Relaxed structures: R3m NiS(11-20) on Fm-3m LaMg3(110)

7 cells of NiS(11-20) on 3 of LaMg3(110), with [1-105] along [001]; the film is strained by +0.2% and −1.0% in the plane and +0.4% along its normal. The learned potential PET-MAD placed the film on the substrate, for up to three pairs of terminations. DFT then relaxed up to 6 Å on each side of the interface, with the rest of the substrate held and the rest of the film rigid, and the same atoms of each slab alone.

The interface (15 La, 45 Mg, 63 Ni and 63 S atoms), relaxed in r2SCAN+rVV10:
186
Lattice="0 7.4696 0 -15.8454 0 0 0 0 40.32" pbc="T T F"
Mg -13.213 1.953 7.12
Mg -7.931 1.953 7.12
Mg -2.649 1.953 7.12
Mg -13.212 5.513 7.117
Mg -7.93 5.513 7.117
Mg -2.648 5.513 7.117
La -10.573 7.466 7.273
La -5.291 7.466 7.273
La -0.009 7.466 7.273
Mg -10.569 3.732 7.455
Mg -5.287 3.732 7.455
Mg -0.005 3.732 7.455
La -13.207 3.737 9.803
La -7.925 3.737 9.803
La -2.643 3.737 9.803
Mg -13.207 7.466 9.817
Mg -7.925 7.466 9.817
Mg -2.643 7.466 9.817
Mg -10.565 1.846 9.89
Mg -5.283 1.846 9.89
Mg -0.001 1.846 9.89
Mg -10.564 5.622 9.891
Mg -5.283 5.622 9.891
Mg -0.001 5.622 9.891
La -10.564 0 12.465
La -5.282 0 12.465
La 0 0 12.465
Mg -13.204 1.867 12.465
Mg -7.923 1.867 12.465
Mg -2.641 1.867 12.465
Mg -10.564 3.735 12.465
Mg -5.282 3.735 12.465
Mg 0 3.735 12.465
Mg -13.204 5.602 12.465
Mg -7.923 5.602 12.465
Mg -2.641 5.602 12.465
Mg -13.109 0 14.781
Mg -7.814 0.042 14.842
Mg -10.392 2.062 14.915
Mg -2.52 7.465 14.92
La -2.576 3.706 15.056
Mg -10.539 5.565 15.128
Mg -5.135 1.634 15.273
Mg -15.763 5.804 15.296
Mg -5.107 5.901 15.342
La -13.246 3.724 15.406
Mg -15.728 1.428 15.518
La -7.715 3.892 15.544
Mg -9.719 0.215 17.072
Mg -0.452 3.564 17.367
Mg -4.744 3.685 17.491
Mg -12.905 6.625 17.487
Mg -2.9 1.405 17.688
Mg -10.132 3.097 17.737
S -12.408 4.16 18.215
S -8.027 4.359 18.491
S -11.603 0.933 18.757
Mg -13.901 2.268 18.849
La -0.177 7.008 18.792
S -8.258 0.035 19.015
S -5.167 1.775 18.999
La -5.592 6.434 19.102
S -2.801 6.982 19.467
S -15.793 4.315 19.577
Ni -13.705 5.137 19.648
Mg -2.489 4.226 19.705
Mg -7.433 2.435 19.813
La -10.585 5.819 19.841
Ni -9.783 1.319 19.934
Ni -11.572 2.936 19.919
Ni -4.864 3.424 20.287
Ni -3.354 1.481 20.424
Ni -7.918 5.567 20.502
S -14.918 1.181 20.74
Ni -15.326 5.046 21.524
S -13.337 6.04 21.557
S -8.794 1.621 21.815
S -4.131 4.713 21.762
S -6.416 6.806 21.803
S -2.026 2.349 21.888
S -11.143 3.608 21.894
Ni -13.384 0.618 22.243
Ni -6.573 1.637 22.237
Ni -4.252 6.963 22.192
Ni -15.663 2.639 22.265
Ni -8.879 3.766 22.282
Ni -1.964 4.689 22.3
Ni -11.293 5.844 22.398
S -9.12 5.888 22.413
S -4.717 1.372 23.412
S -13.784 2.415 23.433
S -6.989 3.565 23.375
S -2.382 6.697 23.353
S -11.52 0.284 23.484
Ni -3.45 3.171 23.51
S -0.174 4.533 23.508
Ni -5.711 5.356 23.484
Ni -7.96 7.461 23.45
Ni -1.24 1.043 23.57
Ni -10.283 2.135 23.552
Ni -14.837 6.344 23.581
Ni -12.5 4.138 23.694
Ni -4.239 6.87 24.723
Ni -13.341 0.448 24.752
Ni -6.556 1.523 24.752
Ni -15.574 2.556 24.772
Ni -8.693 3.511 24.834
Ni -2.042 4.77 24.771
Ni -11.136 5.811 24.875
S -15.638 0.355 25.022
S -8.841 1.346 25.03
S -2.014 2.592 25.117
S -10.921 3.672 25.135
S -4.324 4.669 25.054
S -13.375 5.691 25.06
S -6.564 6.803 25.053
S -12.195 0.932 26.634
S -5.404 1.999 26.634
S -14.459 3.067 26.634
S -7.668 4.134 26.634
S -0.877 5.201 26.634
S -9.931 6.268 26.634
S -3.14 7.335 26.634
Ni -9.882 0.995 26.984
Ni -3.091 2.062 26.984
Ni -12.146 3.129 26.984
Ni -5.355 4.196 26.984
Ni -14.409 5.263 26.984
Ni -7.619 6.33 26.984
Ni -0.828 7.397 26.984
Ni -4.577 0.519 28.234
S -8.031 0.769 28.235
Ni -13.631 1.586 28.234
S -1.24 1.837 28.235
Ni -6.84 2.653 28.234
S -10.294 2.904 28.235
Ni -0.049 3.72 28.234
S -3.504 3.971 28.235
Ni -9.104 4.788 28.234
S -12.558 5.038 28.235
Ni -2.313 5.855 28.234
S -5.767 6.105 28.235
Ni -11.367 6.922 28.234
S -14.822 7.172 28.235
Ni -9.905 1.012 29.471
Ni -3.114 2.079 29.471
Ni -12.168 3.146 29.471
Ni -5.378 4.213 29.471
Ni -14.432 5.28 29.471
Ni -7.641 6.347 29.471
Ni -0.85 7.414 29.471
S -12.155 0.861 29.811
S -5.365 1.928 29.811
S -14.419 2.995 29.811
S -7.628 4.062 29.811
S -0.837 5.129 29.811
S -9.892 6.196 29.811
S -3.101 7.263 29.811
S -0.2 0.592 31.494
S -9.255 1.659 31.494
S -2.464 2.726 31.494
S -11.518 3.793 31.494
S -4.728 4.86 31.494
S -13.782 5.927 31.494
S -6.991 6.995 31.494
Ni -12.615 0.18 31.829
Ni -5.824 1.247 31.829
Ni -14.879 2.314 31.829
Ni -8.088 3.382 31.829
Ni -1.297 4.449 31.829
Ni -10.351 5.516 31.829
Ni -3.56 6.583 31.829
Ni -2.066 0.854 32.469
Ni -11.121 1.921 32.469
Ni -4.33 2.988 32.469
Ni -13.384 4.055 32.469
Ni -6.594 5.122 32.469
Ni -15.648 6.189 32.469
Ni -8.857 7.256 32.469
S -4.164 0.847 33.225
S -13.219 1.914 33.225
S -6.428 2.981 33.225
S -15.482 4.048 33.225
S -8.691 5.115 33.225
S -1.901 6.183 33.225
S -10.955 7.25 33.225

The strained slab of R3m NiS(11-20) alone (63 Ni and 63 S atoms), relaxed in r2SCAN+rVV10:
126
Lattice="0 7.4696 0 -15.8454 0 0 0 0 26.88" pbc="T T F"
S -3.62 0.226 6.935
S -12.675 1.293 6.936
S -5.884 2.36 6.935
S -14.938 3.428 6.935
S -8.147 4.494 6.935
S -1.357 5.561 6.936
S -10.411 6.629 6.935
Ni -1.717 0.014 7.876
Ni -10.769 1.083 7.873
Ni -3.98 2.148 7.875
Ni -13.036 3.214 7.879
Ni -6.244 4.282 7.876
Ni -15.296 5.351 7.872
Ni -8.508 6.416 7.876
S -15.415 0.157 8.558
S -8.624 1.225 8.559
S -1.833 2.292 8.559
S -10.887 3.357 8.557
S -4.097 4.425 8.558
S -13.152 5.494 8.56
S -6.361 6.559 8.558
Ni -13.22 0.534 8.955
Ni -6.431 1.602 8.954
Ni -15.485 2.669 8.954
Ni -8.693 3.735 8.954
Ni -1.903 4.803 8.955
Ni -10.958 5.871 8.954
Ni -4.166 6.937 8.954
S -11.371 0.273 10.16
Ni -1.032 0.987 10.242
S -4.581 1.34 10.158
Ni -10.087 2.054 10.242
S -13.636 2.407 10.158
Ni -3.296 3.121 10.242
S -6.844 3.474 10.16
Ni -12.351 4.188 10.242
S -0.054 4.541 10.159
Ni -5.559 5.255 10.242
S -9.108 5.608 10.158
Ni -14.614 6.322 10.242
S -2.317 6.675 10.159
Ni -7.823 7.389 10.242
Ni -13.167 0.445 11.44
Ni -6.376 1.512 11.439
Ni -15.431 2.579 11.439
Ni -8.639 3.646 11.44
Ni -1.849 4.713 11.44
Ni -10.903 5.78 11.439
Ni -4.112 6.847 11.44
S -15.472 0.357 11.793
S -8.681 1.424 11.793
S -1.891 2.491 11.793
S -10.945 3.558 11.793
S -4.154 4.625 11.793
S -13.209 5.692 11.793
S -6.418 6.759 11.793
S -12.09 0.896 13.341
S -5.299 1.963 13.341
S -14.354 3.03 13.341
S -7.563 4.097 13.341
S -0.772 5.164 13.341
S -9.827 6.231 13.341
S -3.036 7.299 13.341
Ni -9.778 0.958 13.691
Ni -2.987 2.025 13.691
Ni -12.041 3.092 13.691
Ni -5.25 4.16 13.691
Ni -14.305 5.227 13.691
Ni -7.514 6.294 13.691
Ni -0.723 7.361 13.691
Ni -4.472 0.483 14.941
S -7.926 0.733 14.942
Ni -13.527 1.55 14.941
S -1.135 1.8 14.942
Ni -6.736 2.617 14.941
S -10.19 2.867 14.942
Ni -15.79 3.684 14.941
S -3.399 3.934 14.942
Ni -8.999 4.751 14.941
S -12.454 5.001 14.942
Ni -2.208 5.818 14.941
S -5.663 6.069 14.942
Ni -11.263 6.886 14.941
S -14.717 7.136 14.942
Ni -9.8 0.975 16.177
Ni -3.009 2.042 16.177
Ni -12.064 3.11 16.177
Ni -5.273 4.177 16.177
Ni -14.328 5.244 16.177
Ni -7.537 6.311 16.177
Ni -0.746 7.378 16.177
S -12.051 0.824 16.518
S -5.26 1.891 16.518
S -14.315 2.958 16.518
S -7.524 4.026 16.518
S -0.733 5.093 16.518
S -9.787 6.16 16.518
S -2.996 7.227 16.518
S -0.096 0.556 18.2
S -9.15 1.623 18.2
S -2.359 2.69 18.2
S -11.414 3.757 18.2
S -4.623 4.824 18.2
S -13.678 5.891 18.2
S -6.887 6.958 18.2
Ni -12.51 0.144 18.536
Ni -5.719 1.211 18.536
Ni -14.774 2.278 18.536
Ni -7.983 3.345 18.536
Ni -1.192 4.412 18.536
Ni -10.247 5.479 18.536
Ni -3.456 6.546 18.536
Ni -1.962 0.818 19.175
Ni -11.016 1.885 19.175
Ni -4.225 2.952 19.175
Ni -13.28 4.019 19.175
Ni -6.489 5.086 19.175
Ni -15.543 6.153 19.175
Ni -8.753 7.22 19.175
S -4.06 0.811 19.931
S -13.114 1.878 19.931
S -6.323 2.945 19.931
S -15.378 4.012 19.931
S -8.587 5.079 19.931
S -1.796 6.146 19.931
S -10.851 7.213 19.931

The interface (15 La, 45 Mg, 63 Ni and 63 S atoms), relaxed in r2SCAN+rVV10:
186
Lattice="0 7.4696 0 -15.8454 0 0 0 0 40.32" pbc="T T F"
Mg -13.213 1.953 7.343
Mg -7.931 1.953 7.343
Mg -2.649 1.953 7.343
Mg -13.212 5.513 7.339
Mg -7.93 5.513 7.339
Mg -2.648 5.513 7.339
La -10.573 7.466 7.495
La -5.291 7.466 7.495
La -0.009 7.466 7.495
Mg -10.569 3.732 7.677
Mg -5.287 3.732 7.677
Mg -0.005 3.732 7.677
La -13.207 3.737 10.025
La -7.925 3.737 10.025
La -2.643 3.737 10.025
Mg -13.207 7.466 10.04
Mg -7.925 7.466 10.04
Mg -2.643 7.466 10.04
Mg -10.565 1.846 10.112
Mg -5.283 1.846 10.112
Mg -0.001 1.846 10.112
Mg -10.564 5.622 10.113
Mg -5.283 5.622 10.113
Mg -0.001 5.622 10.113
La -10.564 0 12.687
La -5.282 0 12.687
La 0 0 12.687
Mg -13.204 1.867 12.687
Mg -7.923 1.867 12.687
Mg -2.641 1.867 12.687
Mg -10.564 3.735 12.687
Mg -5.282 3.735 12.687
Mg 0 3.735 12.687
Mg -13.204 5.602 12.687
Mg -7.923 5.602 12.687
Mg -2.641 5.602 12.687
Mg -2.696 7.423 15.133
Mg -7.979 7.426 15.244
Mg -5.489 1.712 15.322
La -8 3.871 15.263
Mg -5.222 5.809 15.272
Mg -13.232 7.465 15.336
Mg -10.582 1.685 15.443
La -2.649 3.527 15.383
La -13.28 3.692 15.354
Mg -10.637 5.726 15.411
Mg -0.102 5.685 15.529
Mg -15.825 1.543 15.751
S -2.241 1.111 17.361
Mg -5.334 4.017 17.36
Mg -7.773 1.797 17.657
Mg -10.659 3.552 17.699
Mg -2.458 5.723 17.75
Mg -13.332 2.025 18.079
Mg -15.837 3.804 18.179
La -5.405 7.111 18.611
La -10.362 7.32 18.617
Mg -8.194 4.566 18.828
S -13.099 7.207 18.759
S -5.691 2.402 19
La -0.01 -0.001 19.233
Mg -13.017 4.783 19.177
Mg -3.1 2.515 19.359
S -9.171 2.307 19.705
S -10.686 4.885 19.822
S -3.663 5.129 19.906
Ni -8.041 0.502 20.013
Ni -1.43 5.161 20.233
S -0.851 2.385 20.352
S -7.237 6.064 20.415
Ni -14.533 2.767 20.526
Ni -12.663 0.86 20.614
Ni -7.191 2.749 20.619
S -15.019 4.993 20.566
Ni -5.029 1.551 20.838
Ni -3.204 7.153 20.757
S -10.541 0.214 21.706
S -12.779 2.659 21.691
Ni -9.201 1.992 21.923
Ni -11.361 4.228 21.881
Ni -14.036 6.501 21.945
Ni -15.838 1.033 22.037
Ni -4.76 5.396 21.984
S -1.262 6.666 21.957
Ni -6.69 7.379 22.02
S -3.405 1.317 22.118
Ni -2.168 3.095 22.052
S -5.846 3.477 22.071
Ni -12.233 0.322 23.134
Ni -5.386 1.557 23.237
Ni -14.328 2.529 23.243
Ni -7.664 3.476 23.216
Ni -0.89 4.788 23.194
S -12.447 5.606 23.189
Ni -10.167 5.866 23.201
Ni -3.074 6.813 23.222
S -3.197 4.588 23.336
S -7.781 1.293 23.365
S -9.876 3.693 23.386
S -14.435 0.4 23.523
S -0.668 2.675 23.593
S -5.342 6.827 23.564
S -8.797 6.249 24.946
S -11.062 0.887 24.999
S -6.56 4.095 25.046
S -15.537 5.198 24.991
S -4.241 1.985 25.073
S -13.252 3.05 25.053
S -1.972 7.308 25.061
Ni -8.727 0.976 25.379
Ni -1.937 2.043 25.379
Ni -10.991 3.11 25.379
Ni -4.2 4.177 25.379
Ni -13.255 5.244 25.379
Ni -6.464 6.311 25.379
Ni -15.518 7.378 25.379
Ni -3.422 0.5 26.629
S -6.876 0.751 26.63
Ni -12.476 1.567 26.629
S -0.085 1.818 26.63
Ni -5.685 2.635 26.629
S -9.14 2.885 26.63
Ni -14.74 3.702 26.629
S -2.349 3.952 26.63
Ni -7.949 4.769 26.629
S -11.403 5.019 26.63
Ni -1.158 5.836 26.629
S -4.612 6.086 26.63
Ni -10.213 6.903 26.629
S -13.667 7.153 26.63
Ni -8.727 0.977 27.882
Ni -1.937 2.045 27.882
Ni -10.991 3.112 27.882
Ni -4.2 4.179 27.882
Ni -13.255 5.246 27.882
Ni -6.464 6.313 27.882
Ni -15.518 7.38 27.882
S -11.04 0.915 28.231
S -4.249 1.982 28.231
S -13.303 3.049 28.231
S -6.512 4.116 28.231
S -15.567 5.183 28.231
S -8.776 6.25 28.231
S -1.985 7.317 28.231
S -14.443 0.371 29.808
S -7.652 1.438 29.808
S -0.861 2.505 29.808
S -9.915 3.572 29.808
S -3.124 4.639 29.808
S -12.179 5.706 29.808
S -5.388 6.773 29.808
Ni -12.141 0.43 30.076
Ni -5.35 1.497 30.076
Ni -14.405 2.564 30.076
Ni -7.614 3.631 30.076
Ni -0.823 4.698 30.076
Ni -9.878 5.765 30.076
Ni -3.087 6.832 30.076
Ni -0.017 1.057 31.391
Ni -9.071 2.124 31.391
Ni -2.28 3.191 31.391
Ni -11.335 4.258 31.391
Ni -4.544 5.325 31.391
Ni -13.598 6.393 31.391
Ni -6.807 7.46 31.391
S -10.348 0.353 31.486
S -3.558 1.42 31.486
S -12.612 2.487 31.486
S -5.821 3.554 31.486
S -14.876 4.621 31.486
S -8.085 5.688 31.486
S -1.294 6.755 31.486
Ni -12.248 0.57 32.522
Ni -5.458 1.637 32.522
Ni -14.512 2.704 32.522
Ni -7.721 3.771 32.522
Ni -0.93 4.838 32.522
Ni -9.985 5.905 32.522
Ni -3.194 6.972 32.522
S -14.381 0.52 33.085
S -7.59 1.587 33.085
S -0.8 2.654 33.085
S -9.854 3.721 33.085
S -3.063 4.788 33.085
S -12.118 5.855 33.085
S -5.327 6.922 33.085

The strained slab of R3m NiS(11-20) alone (63 Ni and 63 S atoms), relaxed in r2SCAN+rVV10:
126
Lattice="0 7.4696 0 -15.8454 0 0 0 0 25.92" pbc="T T F"
S -14.438 0.499 6.525
S -7.647 1.566 6.526
S -0.857 2.633 6.526
S -9.911 3.701 6.525
S -3.12 4.768 6.525
S -12.175 5.834 6.526
S -5.384 6.902 6.526
Ni -12.29 0.561 7.042
Ni -5.499 1.628 7.042
Ni -14.553 2.695 7.042
Ni -7.762 3.762 7.042
Ni -0.972 4.829 7.042
Ni -10.026 5.896 7.042
Ni -3.235 6.963 7.042
S -10.386 0.362 8.082
S -3.595 1.429 8.082
S -12.65 2.497 8.081
S -5.859 3.564 8.082
S -14.913 4.631 8.082
S -8.122 5.698 8.082
S -1.331 6.765 8.081
Ni -6.855 0.021 8.224
Ni -0.064 1.088 8.224
Ni -9.119 2.155 8.224
Ni -2.328 3.222 8.224
Ni -11.382 4.289 8.224
Ni -4.591 5.356 8.224
Ni -13.646 6.423 8.224
Ni -12.182 0.466 9.503
Ni -5.392 1.534 9.503
Ni -14.446 2.601 9.502
Ni -7.655 3.668 9.502
Ni -0.864 4.735 9.503
Ni -9.919 5.802 9.503
Ni -3.128 6.869 9.502
S -14.47 0.399 9.787
S -7.679 1.466 9.787
S -0.888 2.533 9.787
S -9.943 3.6 9.787
S -3.152 4.668 9.787
S -12.207 5.734 9.787
S -5.416 6.802 9.787
S -11.056 0.932 11.361
S -4.265 1.999 11.361
S -13.32 3.066 11.361
S -6.529 4.133 11.361
S -15.584 5.2 11.361
S -8.793 6.267 11.361
S -2.002 7.334 11.361
Ni -8.743 1.001 11.709
Ni -1.952 2.068 11.709
Ni -11.006 3.135 11.709
Ni -4.215 4.202 11.709
Ni -13.27 5.269 11.709
Ni -6.479 6.336 11.709
Ni -15.534 7.404 11.709
Ni -3.437 0.526 12.959
S -6.891 0.776 12.96
Ni -12.491 1.593 12.959
S -0.1 1.843 12.96
Ni -5.7 2.66 12.959
S -9.155 2.91 12.96
Ni -14.755 3.727 12.959
S -2.364 3.977 12.96
Ni -7.964 4.794 12.959
S -11.418 5.044 12.96
Ni -1.173 5.861 12.959
S -4.628 6.111 12.96
Ni -10.228 6.928 12.959
S -13.682 7.178 12.96
Ni -8.743 1.003 14.212
Ni -1.952 2.07 14.212
Ni -11.006 3.137 14.212
Ni -4.215 4.204 14.212
Ni -13.27 5.271 14.212
Ni -6.479 6.338 14.212
Ni -15.534 7.405 14.212
S -11.055 0.94 14.561
S -4.264 2.007 14.561
S -13.318 3.074 14.561
S -6.527 4.141 14.561
S -15.582 5.208 14.561
S -8.791 6.275 14.561
S -2 7.342 14.561
S -14.458 0.396 16.138
S -7.667 1.463 16.138
S -0.876 2.53 16.138
S -9.931 3.597 16.138
S -3.14 4.664 16.138
S -12.194 5.731 16.138
S -5.403 6.799 16.138
Ni -12.156 0.455 16.406
Ni -5.365 1.522 16.406
Ni -14.42 2.589 16.406
Ni -7.629 3.656 16.406
Ni -0.838 4.723 16.406
Ni -9.893 5.791 16.406
Ni -3.102 6.858 16.406
Ni -6.822 0.015 17.721
Ni -0.032 1.082 17.721
Ni -9.086 2.15 17.721
Ni -2.295 3.217 17.721
Ni -11.35 4.284 17.721
Ni -4.559 5.351 17.721
Ni -13.613 6.418 17.721
S -10.363 0.378 17.815
S -3.573 1.445 17.815
S -12.627 2.512 17.815
S -5.836 3.579 17.815
S -14.891 4.646 17.815
S -8.1 5.713 17.815
S -1.309 6.78 17.815
Ni -12.264 0.595 18.851
Ni -5.473 1.662 18.851
Ni -14.527 2.729 18.851
Ni -7.736 3.796 18.851
Ni -0.945 4.863 18.851
Ni -10 5.93 18.851
Ni -3.209 6.997 18.851
S -14.396 0.545 19.415
S -7.606 1.612 19.415
S -0.815 2.679 19.415
S -9.869 3.746 19.415
S -3.078 4.813 19.415
S -12.133 5.881 19.415
S -5.342 6.948 19.415

The interface (15 La, 45 Mg, 63 Ni and 63 S atoms), relaxed in r2SCAN+rVV10:
186
Lattice="0 7.4696 0 -15.8454 0 0 0 0 38.4" pbc="T T F"
Mg -13.213 1.953 6.512
Mg -7.931 1.953 6.512
Mg -2.649 1.953 6.512
Mg -13.212 5.513 6.509
Mg -7.93 5.513 6.509
Mg -2.648 5.513 6.509
La -10.573 7.466 6.665
La -5.291 7.466 6.665
La -0.009 7.466 6.665
Mg -10.569 3.732 6.847
Mg -5.287 3.732 6.847
Mg -0.005 3.732 6.847
La -13.207 3.737 9.195
La -7.925 3.737 9.195
La -2.643 3.737 9.195
Mg -13.207 7.466 9.209
Mg -7.925 7.466 9.209
Mg -2.643 7.466 9.209
Mg -10.565 1.846 9.282
Mg -5.283 1.846 9.282
Mg -0.001 1.846 9.282
Mg -10.564 5.622 9.283
Mg -5.283 5.622 9.283
Mg -0.001 5.622 9.283
La -10.564 0 11.857
La -5.282 0 11.857
La 0 0 11.857
Mg -13.204 1.867 11.857
Mg -7.923 1.867 11.857
Mg -2.641 1.867 11.857
Mg -10.564 3.735 11.857
Mg -5.282 3.735 11.857
Mg 0 3.735 11.857
Mg -13.204 5.602 11.857
Mg -7.923 5.602 11.857
Mg -2.641 5.602 11.857
Mg -10.542 5.52 14.351
Mg -5.344 5.593 14.436
Mg -2.658 0.065 14.515
Mg -10.595 1.825 14.473
Mg -5.251 1.893 14.473
La -7.956 3.669 14.503
La -13.175 3.783 14.48
La -2.566 3.865 14.481
Mg -13.124 7.445 14.468
Mg -7.95 7.451 14.455
Mg -15.8 1.706 14.624
Mg -15.71 5.799 14.557
Mg -15.583 3.664 16.83
Mg -12.982 1.695 17.02
Mg -5.334 3.687 17.009
La -10.45 7.189 17.019
Mg -10.671 3.673 17.088
S -2.728 0.06 17.177
La -5.655 7.435 17.244
Mg -2.452 2.557 17.442
Mg -13.147 5.459 17.385
Mg -7.901 5.143 17.505
Mg -8.29 2.007 17.591
La -0.02 7.296 17.806
Mg -3.346 5.45 18.283
S -1.044 4.764 18.637
Ni -12.673 3.461 18.842
S -14.561 2.337 18.856
S -12.22 0.256 19.127
Ni -10.688 1.904 19.227
S -9.68 5.576 19.173
S -7.146 3.387 19.279
Ni -14.812 4.506 19.261
Ni -5.828 5.136 19.258
Ni -8.508 7.433 19.255
S -4.761 1.265 19.419
Ni -2.464 0.971 19.452
Ni -3.877 3.191 19.526
Ni -11.783 5.649 19.907
Ni -14.236 0.455 20.14
Ni -6.804 1.395 20.346
Ni -9.208 3.594 20.296
Ni -4.428 6.806 20.433
Ni -0.174 2.268 20.547
S -6.91 6.685 20.528
S -0.608 0.165 20.562
S -11.483 3.561 20.621
Ni -2.302 4.663 20.56
S -13.894 5.826 20.631
S -9.179 1.444 20.726
S -2.309 2.562 20.903
S -4.481 4.747 20.926
S -12.491 0.821 22.3
S -5.759 1.932 22.324
S -14.763 2.925 22.276
S -8.014 4.076 22.278
S -10.24 6.172 22.309
S -3.455 7.282 22.349
S -1.16 5.114 22.359
Ni -12.479 3.06 22.62
Ni -14.741 5.184 22.637
Ni -7.966 6.278 22.629
Ni -10.222 0.929 22.653
Ni -3.445 2.012 22.725
Ni -5.694 4.15 22.696
Ni -1.193 7.331 22.699
Ni -4.926 0.445 23.921
S -8.366 0.717 23.885
Ni -13.943 1.509 23.908
S -1.564 1.78 23.942
Ni -7.184 2.592 23.909
S -10.636 2.853 23.884
Ni -0.355 3.633 23.911
S -3.834 3.911 23.949
Ni -9.434 4.728 23.906
S -12.894 4.979 23.873
Ni -2.643 5.773 23.935
S -6.119 6.061 23.887
Ni -11.687 6.854 23.911
S -15.151 7.126 23.884
Ni -10.216 0.933 25.163
Ni -3.425 2 25.163
Ni -12.479 3.067 25.163
Ni -5.688 4.134 25.163
Ni -14.743 5.201 25.163
Ni -7.952 6.268 25.163
Ni -1.161 7.335 25.163
S -12.528 0.87 25.511
S -5.737 1.937 25.511
S -14.791 3.004 25.511
S -8 4.071 25.511
S -1.21 5.138 25.511
S -10.264 6.205 25.511
S -3.473 7.272 25.511
S -0.078 0.335 27.065
S -9.133 1.402 27.065
S -2.342 2.469 27.065
S -11.396 3.537 27.065
S -4.605 4.604 27.065
S -13.66 5.671 27.065
S -6.869 6.738 27.065
Ni -13.645 0.416 27.419
Ni -6.854 1.484 27.419
Ni -0.063 2.551 27.419
Ni -9.118 3.618 27.419
Ni -2.327 4.685 27.419
Ni -11.381 5.752 27.419
Ni -4.59 6.819 27.419
S -11.814 0.227 28.632
S -5.023 1.294 28.632
S -14.077 2.361 28.632
S -7.287 3.428 28.632
S -0.496 4.495 28.632
S -9.55 5.562 28.632
S -2.759 6.629 28.632
Ni -1.466 0.949 28.663
Ni -10.521 2.016 28.663
Ni -3.73 3.083 28.663
Ni -12.785 4.15 28.663
Ni -5.994 5.217 28.663
Ni -15.048 6.284 28.663
Ni -8.257 7.351 28.663
Ni -13.632 0.532 29.927
Ni -6.841 1.599 29.927
Ni -0.05 2.666 29.927
Ni -9.104 3.733 29.927
Ni -2.313 4.8 29.927
Ni -11.368 5.867 29.927
Ni -4.577 6.934 29.927
S -15.808 0.186 30.326
S -9.017 1.253 30.326
S -2.227 2.32 30.326
S -11.281 3.387 30.326
S -4.49 4.454 30.326
S -13.545 5.521 30.326
S -6.754 6.588 30.326
Ni -1.988 0.234 31.243
Ni -11.043 1.301 31.243
Ni -4.252 2.368 31.243
Ni -13.306 3.435 31.243
Ni -6.516 4.502 31.243
Ni -15.57 5.569 31.243
Ni -8.779 6.636 31.243
S -4.002 0.326 31.894
S -13.057 1.393 31.894
S -6.266 2.461 31.894
S -15.32 3.528 31.894
S -8.529 4.595 31.894
S -1.738 5.662 31.894
S -10.793 6.729 31.894

The strained slab of R3m NiS(11-20) alone (63 Ni and 63 S atoms), relaxed in r2SCAN+rVV10:
126
Lattice="0 7.4696 0 -15.8454 0 0 0 0 26.88" pbc="T T F"
S -6.667 3.103 6.882
S -15.663 4.111 6.881
S -11.167 7.354 6.867
S -4.579 0.796 7.135
S -2.247 6.069 7.143
S -9.171 4.931 7.242
S -13.696 1.695 7.27
Ni -4.631 3.006 7.705
Ni -0.088 6.182 7.729
Ni -9.137 7.215 7.737
Ni -2.435 0.801 7.819
Ni -11.491 1.966 7.758
Ni -13.628 3.958 7.76
Ni -6.988 5.174 7.76
Ni -12.724 0.028 8.422
Ni -6.296 1.458 8.383
Ni -15.389 2.489 8.404
Ni -8.226 3.246 8.42
Ni -1.41 4.336 8.4
Ni -10.861 5.719 8.398
Ni -3.921 6.579 8.462
S -0.531 0.592 8.74
S -9.588 1.638 8.718
S -2.774 2.731 8.735
S -5.095 4.86 8.746
S -14.064 5.875 8.732
S -11.804 3.819 8.802
S -7.308 7.053 8.776
S -12.44 0.806 10.44
S -5.65 1.931 10.428
S -14.732 2.973 10.44
S -7.928 4.005 10.441
S -1.109 5.09 10.428
S -10.194 6.195 10.437
S -3.421 7.211 10.446
Ni -10.228 1 10.786
Ni -3.436 2.059 10.773
Ni -12.505 3.127 10.789
Ni -5.715 4.203 10.791
Ni -14.748 5.263 10.783
Ni -7.976 6.338 10.78
Ni -1.192 7.398 10.775
Ni -4.877 0.468 12.002
S -8.363 0.771 12.003
Ni -13.929 1.52 11.995
S -1.576 1.837 11.994
Ni -7.134 2.594 12.02
S -10.629 2.905 11.986
Ni -0.351 3.67 12.02
S -3.839 3.974 11.991
Ni -9.404 4.731 11.993
S -12.892 5.038 12.006
Ni -2.608 5.788 12.001
S -6.104 6.109 11.985
Ni -11.667 6.868 12.025
S -15.16 7.171 11.983
Ni -10.197 0.974 13.266
Ni -3.406 2.041 13.266
Ni -12.46 3.108 13.266
Ni -5.67 4.175 13.266
Ni -14.724 5.242 13.266
Ni -7.933 6.309 13.266
Ni -1.142 7.377 13.266
S -12.509 0.911 13.615
S -5.718 1.978 13.615
S -14.773 3.045 13.615
S -7.982 4.112 13.615
S -1.191 5.179 13.615
S -10.245 6.246 13.615
S -3.454 7.314 13.615
S -0.059 0.377 15.168
S -9.114 1.444 15.168
S -2.323 2.511 15.168
S -11.377 3.578 15.168
S -4.587 4.645 15.168
S -13.641 5.712 15.168
S -6.85 6.779 15.168
Ni -13.626 0.458 15.522
Ni -6.835 1.525 15.522
Ni -0.044 2.592 15.522
Ni -9.099 3.659 15.522
Ni -2.308 4.726 15.522
Ni -11.362 5.793 15.522
Ni -4.572 6.86 15.522
S -11.795 0.268 16.735
S -5.004 1.335 16.735
S -14.059 2.402 16.735
S -7.268 3.469 16.735
S -0.477 4.536 16.735
S -9.531 5.604 16.735
S -2.74 6.671 16.735
Ni -1.448 0.99 16.766
Ni -10.502 2.057 16.766
Ni -3.711 3.124 16.766
Ni -12.766 4.191 16.766
Ni -5.975 5.258 16.766
Ni -15.03 6.325 16.766
Ni -8.239 7.392 16.766
Ni -13.613 0.573 18.03
Ni -6.822 1.64 18.03
Ni -0.031 2.707 18.03
Ni -9.086 3.774 18.03
Ni -2.295 4.841 18.03
Ni -11.349 5.908 18.03
Ni -4.558 6.975 18.03
S -15.79 0.227 18.429
S -8.999 1.294 18.429
S -2.208 2.361 18.429
S -11.262 3.428 18.429
S -4.471 4.495 18.429
S -13.526 5.563 18.429
S -6.735 6.63 18.429
Ni -1.97 0.275 19.347
Ni -11.024 1.342 19.347
Ni -4.233 2.409 19.347
Ni -13.288 3.476 19.347
Ni -6.497 4.543 19.347
Ni -15.551 5.61 19.347
Ni -8.76 6.677 19.347
S -3.983 0.367 19.998
S -13.038 1.435 19.998
S -6.247 2.502 19.998
S -15.301 3.569 19.998
S -8.511 4.636 19.998
S -1.72 5.703 19.998
S -10.774 6.77 19.998
